Relaxed surfaces of Nb4Mn3Fe (Im-3m)

Miller indices refer to the conventional cell with roughly a = 6.3 Å. A slab's termination, or an adsorbate's site, needn't be the most stable one. Unless it was free, the lattice is the bulk crystal's, which may come from another functional.

A (110) slab (3 Fe, 9 Mn and 12 Nb atoms, net moment 10.4 μB), relaxed in r2SCAN with the first 8 atoms held:
24
Lattice="5.2917 0 0 -1.7639 4.9891 0 0 0 25.5817" pbc="T T F"
Fe 0 0 11.711
Nb 2.646 0 11.711
Nb -0.882 2.495 11.711
Mn 1.764 2.495 11.711
Nb 0.882 1.247 13.871
Mn 3.528 1.247 13.871
Mn 0 3.742 13.871
Nb 2.646 3.742 13.871
Nb 2.646 0 7.332
Nb -0.882 2.495 7.332
Mn 0 0 7.35
Fe 1.764 2.495 7.503
Mn 3.543 1.237 9.48
Mn -0.015 3.752 9.48
Nb 0.888 1.256 9.559
Nb 2.64 3.733 9.559
Nb 2.646 0 16.008
Nb -0.882 2.495 16.008
Mn 0 0 16.12
Fe 1.764 2.495 16.146
Mn 3.526 1.249 18.19
Mn 0.002 3.74 18.19
Nb 0.878 1.242 18.334
Nb 2.65 3.747 18.334

A (211) slab (5 Fe, 15 Mn and 20 Nb atoms, net moment 5.4 μB), relaxed in r2SCAN:
40
Lattice="5.2917 0 0 0 8.6414 0 0 0 27.2527" pbc="T T F"
Mn 5.205 2.153 7.41
Nb 2.501 2.054 7.519
Mn 3.549 4.291 8.563
Nb 0.925 4.466 8.612
Nb 0.911 8.483 8.645
Fe 3.508 0.105 8.724
Mn 1.757 2.17 9.837
Nb 4.379 6.534 9.804
Nb 4.428 2.131 9.931
Mn 1.734 6.47 9.93
Nb 2.644 4.343 11.139
Fe 5.291 4.338 11.056
Mn 0.023 8.632 11.104
Nb 2.631 8.63 11.13
Nb 0.892 2.173 12.39
Mn 3.528 2.158 12.375
Nb 0.86 6.475 12.385
Mn 3.538 6.486 12.372
Nb 4.41 0.004 13.626
Mn 1.764 4.328 13.626
Nb 4.41 4.315 13.626
Fe 1.764 8.636 13.626
Nb 2.635 2.173 14.862
Mn 5.291 2.158 14.877
Nb 2.668 6.475 14.868
Mn 5.282 6.486 14.881
Nb 0.884 4.343 16.114
Nb 0.897 8.63 16.122
Mn 3.505 8.632 16.149
Fe 3.529 4.338 16.197
Nb 4.392 2.131 17.322
Mn 1.793 6.47 17.323
Mn 1.771 2.17 17.416
Nb 4.44 6.534 17.449
Fe 0.02 0.105 18.529
Nb 2.603 4.466 18.641
Nb 2.617 8.483 18.608
Mn 5.27 4.291 18.69
Nb 1.027 2.054 19.733
Mn 3.614 2.153 19.843

A (321) slab (7 Fe, 21 Mn and 28 Nb atoms, net moment 1.8 μB), relaxed in r2SCAN with the first 24 atoms held:
56
Lattice="5.2917 0 0 -1.7639 13.1999 0 0 0 25.3949" pbc="T T F"
Mn 1.764 5.186 10.656
Nb 4.41 5.186 10.656
Nb 0.882 11.786 10.656
Mn 3.528 11.786 10.656
Fe 0 2.829 11.473
Nb 2.646 2.829 11.473
Nb -0.882 9.429 11.473
Mn 1.764 9.429 11.473
Nb 0.882 0.471 12.289
Mn 3.528 0.471 12.289
Mn 0 7.071 12.289
Nb 2.646 7.071 12.289
Nb 0.882 4.714 13.106
Mn 3.528 4.714 13.106
Fe 0 11.314 13.106
Nb 2.646 11.314 13.106
Mn 1.764 2.357 13.922
Nb 4.41 2.357 13.922
Nb 0.882 8.957 13.922
Mn 3.528 8.957 13.922
Mn 0 0 14.739
Nb 2.646 0 14.739
Nb -0.882 6.6 14.739
Fe 1.764 6.6 14.739
Mn -0.06 1.351 7.349
Mn 1.724 7.936 7.361
Nb -0.916 8.233 7.442
Nb 2.56 1.454 7.503
Mn 0.019 5.766 8.139
Nb 2.691 5.557 8.156
Nb -0.838 12.137 8.216
Fe 1.737 12.362 8.291
Nb 0.87 3.31 8.987
Mn 3.467 3.277 9.046
Nb 2.609 9.952 8.974
Mn -0.069 9.881 9.071
Mn 1.749 0.945 9.798
Fe 3.523 7.519 9.756
Nb 4.412 0.918 9.857
Nb 0.897 7.57 9.871
Nb 2.64 4.218 15.544
Nb -0.912 10.83 15.546
Mn 0.004 4.245 15.603
Mn 1.738 10.854 15.712
Fe 3.562 1.836 16.366
Nb 0.92 1.869 16.402
Mn 0.032 8.501 16.369
Nb 2.658 8.455 16.448
Nb 0.835 6.206 17.236
Mn 3.524 6.088 17.277
Mn 0.039 12.637 17.25
Nb 2.645 12.811 17.288
Fe 3.546 10.439 17.842
Nb 4.596 3.658 17.851
Nb 0.869 10.25 18.032
Mn 1.933 3.804 18.161

A (111) slab (6 Fe, 18 Mn and 24 Nb atoms, net moment 27.4 μB), relaxed in r2SCAN with the first 20 atoms held:
48
Lattice="8.6414 0 0 4.3207 7.4836 0 0 0 25.3635" pbc="T T F"
Fe 4.321 2.495 10.918
Mn 8.641 2.495 10.918
Mn 6.481 6.236 10.918
Mn 10.802 6.236 10.918
Nb 0 0 11.8
Nb 4.321 0 11.8
Nb 2.16 3.742 11.8
Nb 6.481 3.742 11.8
Mn 2.16 1.247 12.682
Mn 6.481 1.247 12.682
Mn 4.321 4.989 12.682
Fe 8.641 4.989 12.682
Nb 4.321 2.495 13.564
Nb 8.641 2.495 13.564
Nb 6.481 6.236 13.564
Nb 10.802 6.236 13.564
Fe 0 0 14.446
Mn 4.321 0 14.446
Mn 2.16 3.742 14.446
Mn 6.481 3.742 14.446
Mn 2.176 1.256 7.407
Fe 8.711 5.03 7.645
Nb 8.39 2.433 8.347
Nb 4.533 2.617 8.257
Nb 6.302 6.049 8.347
Nb 10.998 6.35 8.376
Mn 10.757 3.681 8.852
Mn 8.566 7.475 8.852
Fe 0.045 0.026 9.26
Mn 6.477 3.739 9.282
Nb 2.16 1.247 10.041
Nb 6.432 1.216 10.025
Nb 4.269 4.962 10.025
Nb 8.664 5.002 10.042
Nb 2.207 1.274 15.319
Nb 6.463 1.255 15.316
Nb 4.318 4.97 15.316
Nb 8.686 5.015 15.344
Mn 8.631 2.491 16.092
Mn 6.473 6.23 16.092
Fe 4.397 2.539 16.334
Mn 10.885 6.284 16.434
Nb 10.637 3.593 17.003
Nb 6.666 3.848 17.002
Nb 8.43 7.416 17.003
Nb 0.251 0.145 17.058
Mn 6.453 1.19 17.945
Mn 4.257 4.993 17.945
